Relaxed surfaces of IrMg2 (I4/mmm)

Miller indices refer to the conventional cell with roughly a = 3.2 Å, c = 10.0 Å. A slab's termination, or an adsorbate's site, needn't be the most stable one. Unless it was free, the lattice is the bulk crystal's, which may come from another functional.

A (001) slab (3 Ir and 6 Mg atoms), relaxed in r2SCAN:
9
Lattice="3.216 0 0 0 3.216 0 0 0 26.7179" pbc="T T F"
Mg 0 0 7.17
Ir 1.608 1.608 8.58
Mg 0 0 9.987
Mg 1.608 1.608 11.95
Ir 0 0 13.359
Mg 1.608 1.608 14.767
Mg 0 0 16.731
Ir 1.608 1.608 18.138
Mg 0 0 19.548
